Relaxed crystal structures

MgH2 (Pbca), relaxed in r2SCAN:
{"group": "Pbca", "cell": {"a": 4.744, "b": 9.295, "c": 4.87}, "sites": [["Mg", "8c", 0.2258, 0.117, 0.0306], ["H", "8c", 0.0132, 0.5255, 0.7577], ["H", "8c", 0.1603, 0.7042, 0.3781]]}

MgH2 (Fm-3m), relaxed in r2SCAN:
{"group": "Fm-3m", "cell": {"a": 4.727}, "sites": [["Mg", "4a", 0, 0, 0], ["H", "8c", 0.25, 0.25, 0.25]]}

MgH2 (Pmmm), relaxed in r2SCAN:
{"group": "Pmmm", "cell": {"a": 3.749, "b": 3.666, "c": 8.445}, "sites": [["Mg", "2q", 0, 0, 0.2134], ["Mg", "1d", 0.5, 0, 0.5], ["H", "1a", 0, 0, 0], ["H", "2s", 0.5, 0, 0.2846], ["H", "2r", 0, 0.5, 0.2708], ["H", "1c", 0, 0, 0.5]]}

MgH2 (Pmmm), relaxed in r2SCAN:
{"group": "Pmmm", "cell": {"a": 3.719, "b": 3.64, "c": 18.796}, "sites": [["Mg", "2q", 0, 0, 0.0958], ["Mg", "2s", 0.5, 0, 0.2275], ["Mg", "2t", 0.5, 0.5, 0.3685], ["Mg", "1g", 0, 0.5, 0.5], ["H", "1a", 0, 0, 0], ["H", "2s", 0.5, 0, 0.1306], ["H", "2r", 0, 0.5, 0.1229], ["H", "2q", 0, 0, 0.2443], ["H", "2t", 0.5, 0.5, 0.2718], ["H", "2s", 0.5, 0, 0.39], ["H", "2r", 0, 0.5, 0.4037], ["H", "1h", 0.5, 0.5, 0.5]]}

MgH2 (P63/mmc), relaxed in r2SCAN:
{"group": "P6_3/mmc", "cell": {"a": 3.179, "c": 6.1}, "sites": [["Mg", "2c", "1/3", "2/3", 0.25], ["H", "2a", 0, 0, 0], ["H", "2d", "1/3", "2/3", 0.75]]}

MgH2 (Fd-3m), relaxed in r2SCAN:
{"group": "Fd-3m", "origin": 2, "cell": {"a": 5.891}, "sites": [["Mg", "8a", 0.125, 0.125, 0.125], ["H", "16d", 0.5, 0.5, 0.5]]}

MgH2 (P4/nmm), relaxed in r2SCAN:
{"group": "P4/nmm", "origin": 2, "cell": {"a": 3.243, "c": 4.83}, "sites": [["Mg", "2c", 0.25, 0.25, 0.2329], ["H", "2a", 0.75, 0.25, 0], ["H", "2c", 0.25, 0.25, 0.6253]]}
